FrPdS2 (Cmcm)

FrPdS2 was built from FrPtO2 (Cmcm; itself a constructed crystal) by replacing Pt by Pd, then replacing O by S.

The geometry is from r2SCAN (500 eV cutoff) under symmetry constraints. Values from the hybrid HSE06, PBEsol and the machine-learned potential PET-MAD-S 1.6 follow a separate relaxation.

Computing times, on virtual CPUs of a shared Intel Xeon server
Method | k-points | One run
r2SCAN | 8×8×6 | 8 min on 2 CPUs
PBEsol | 8×8×6 | 4.1 min on 4 CPUs
HISS | 7×7×5 | 3.3 min on 12 CPUs
HSE06 | 7×7×5 | 3.4 min on 12 CPUs
PET-MAD-S 1.6 | n/a | under 1 s on 1 CPU
One run is the wall time to compute the 8-atom cell from scratch, at fixed geometry with those k-points, plus any analysis of its bands, orbitals and charges, which differs between methods.

The formation energy's elemental references include the S8 molecule. HSE06 tends to make a metal's bands too wide and its moments too large, so a GGA is often nearer to measurement. The density of states is a broadened average over interpolated bands, and can be 20% or more from the value at the Fermi level itself.

Orthorhombic, Cmcm (No. 63), with a = 6.298 Å, b = 13.995 Å, c = 6.923 Å
S 8f (0, 0.3908, 0.002)
Pd 4c (0, 0.5013, 1/4)
Fr 4c (0, 0.1646, 3/4)

Formation energy (eV/atom): r2SCAN gives −0.664, HSE06 gives −0.581, PBEsol gives −0.566
Volume per atom (Å³): r2SCAN gives 38.14, HSE06 gives 38.32, PBEsol gives 36.30, PET-MAD-S 1.6 gives 36.24
Density of states at E_F (states/eV per atom): r2SCAN gives 0.73, HSE06 gives 0.63, PBEsol gives 0.72
Highest phonon at Γ (cm⁻¹): r2SCAN gives 357, PBEsol gives 369, PET-MAD-S 1.6 gives 329

It has no band gap in r2SCAN, and the states at the Fermi level are mainly S p and Pd d. It has none in HISS or HSE06 either.

At 0 K, r2SCAN finds no imaginary vibration at the zone centre, though PET-MAD-S 1.6 finds it unstable, with imaginary vibration at the zone centre (down to 28i cm⁻¹).